Crystal record: KLiBeTe2 (P3m1)

This crystal was modelled from NaLiZnTe2 (P3m1; itself a constructed crystal) by replacing Na by K, then replacing Zn by Be.

How was it computed?
r2SCAN: meta-GGA DFT (our DFT code), gave the structure
HSE06: hybrid DFT (our DFT code), relaxed for itself
PBEsol: plane-wave DFT (VASP), relaxed for itself

Computing times, on virtual CPUs of a shared AMD EPYC server
Method | k-points | One run
r2SCAN (our DFT code) | 6×6×3 | 22 s on 1 CPU
PBEsol (VASP) | 6×6×3 | not given
LAK (VASP) | 6×6×3 | not given
HSE06 (our DFT code) | 4×4×2 | 33 s on 1 CPU
SCAN0 (VASP) | 4×4×2 | not given
One run is the wall time to compute the 5-atom cell from scratch, at fixed geometry with those k-points, plus any analysis of its bands, orbitals and charges, which differs between methods. Semilocal runs correct the energies, forces and stresses of HSE06 (our DFT code) and SCAN0 (VASP) for a coarse k-mesh, and a single run's time leaves them out.

Spin-orbit coupling is left out of the properties listed below, though the crystal holds Te. The HSE06 k-mesh is coarse, which can put its gap about 0.05 eV off.

What does the calculation predict?
Property | Method and value
Band gap (eV) | r2SCAN gives 2.05, HSE06 gives 2.38, PBEsol gives 1.58
Formation energy (eV/atom) | r2SCAN gives −0.856, HSE06 gives −0.825, PBEsol gives −0.687
Volume per atom (Å³) | r2SCAN gives 27.20, HSE06 gives 27.02, PBEsol gives 26.35
Mean static permittivity | r2SCAN gives 9.8, PBEsol gives 9.5
Bulk modulus (GPa) | HSE06 gives 28, PBEsol gives 28
Harmonic-mean electron mass (m_e) | r2SCAN gives 0.225, HSE06 gives 0.218, PBEsol gives 0.202

In r2SCAN the gap is direct; the valence edge is mainly Te p; the conduction edge is mainly Be s, Te s and K s. SCAN0 typically makes a semiconductor's gap 0.7 eV too wide. The hybrid SCAN0 in the program VASP disagrees on the band gap, giving 3.30 eV.

What is known of its stability?
At 0 K, r2SCAN finds no imaginary vibration at the zone centre.

Where are the atoms?
The crystal is trigonal (P3m1). Its primitive cell in extended XYZ format, in Å:
5
Lattice="4.3812 0 0 -2.1906 3.7943 0 0 0 8.1814" pbc="T T T"
Li 0 2.53 2.862
K 0 0 8.055
Be 2.191 1.265 4.613
Te 0 2.53 5.556
Te 2.191 1.265 2.199

Li has 4 Te at 2.62 to 2.69 Å; Be has 4 Te at 2.41 to 2.70 Å.